Relaxed point defects in Hf4AuC2N (R-3m)

Each is one defect in a periodic cell, named by the atoms that it adds and removes. Nearby atoms may have rearranged, and its site needn't be the most stable one. Unless it was free, the lattice is the bulk crystal's, which may come from another functional.

One interstitial Cu atom (Au8C16CuHf32N8), relaxed in PBEsol with the lattice free:
65
Lattice="0 -1.887 12.3379 6.4944 7.5122 -12.344 0 15.0243 -24.688" pbc="T T T"
Hf 4.886 19.72 -32.187
N 3.258 18.784 -30.857
C 4.883 19.728 -28.2
Au 4.423 17.628 -24.79
Hf 1.639 14.081 -22.409
Hf 4.878 14.088 -22.408
Hf 3.222 16.882 -22.384
C 3.257 13.142 -21.16
C 4.875 15.96 -21.168
C 0.01 13.142 -21.148
Hf 1.627 12.208 -19.843
Hf 4.876 12.216 -19.823
Hf 3.256 15.019 -19.838
N 0.01 11.275 -18.51
N 3.256 11.272 -18.513
N 1.635 14.079 -18.515
N 4.882 14.091 -18.515
Hf 3.254 13.15 -17.2
Hf 0.01 13.155 -17.185
Hf 4.88 15.962 -17.201
C 1.631 12.215 -15.856
C 4.887 12.209 -15.884
C 3.261 15.025 -15.889
Hf 3.272 11.278 -14.656
Hf 0.01 11.284 -14.623
Hf 1.655 14.104 -14.624
Hf 4.882 14.071 -14.637
Au 2.09 10.116 -12.446
Au 4.943 10.388 -12.317
Au 3.293 13.074 -12.325
Cu 0.01 11.234 -11.954
Hf 1.636 6.575 -10.064
Hf 4.875 6.569 -10.065
Hf 0.01 9.363 -10.072
Hf 3.292 9.37 -10.04
C 0.01 5.649 -8.802
C 3.256 5.63 -8.816
C 1.639 8.448 -8.824
C 4.891 8.44 -8.807
Hf 1.637 4.704 -7.479
Hf 0.01 7.516 -7.496
Hf 3.258 7.506 -7.494
N 0.01 3.761 -6.166
N 1.631 6.579 -6.171
N 4.878 6.567 -6.171
Hf 0.01 5.638 -4.856
Hf 3.26 5.637 -4.856
Hf 1.633 8.45 -4.857
Hf 4.885 8.445 -4.857
C 1.626 4.697 -3.54
C 0.01 7.52 -3.511
C 3.253 7.513 -3.545
Hf 0.01 3.76 -2.286
Hf 3.241 3.766 -2.312
Hf 1.632 6.559 -2.293
Hf 4.859 6.592 -2.28
Au 0.01 0.462 -0.084
Au 1.571 2.876 0.027
Au 0.01 5.594 0.002
Au 3.221 5.562 0.019
Hf 0.01 1.902 2.333
C 1.623 0.928 3.537
Hf 0.01 -0.014 4.851
Hf 1.628 0.932 7.487
C 0.01 0 8.81
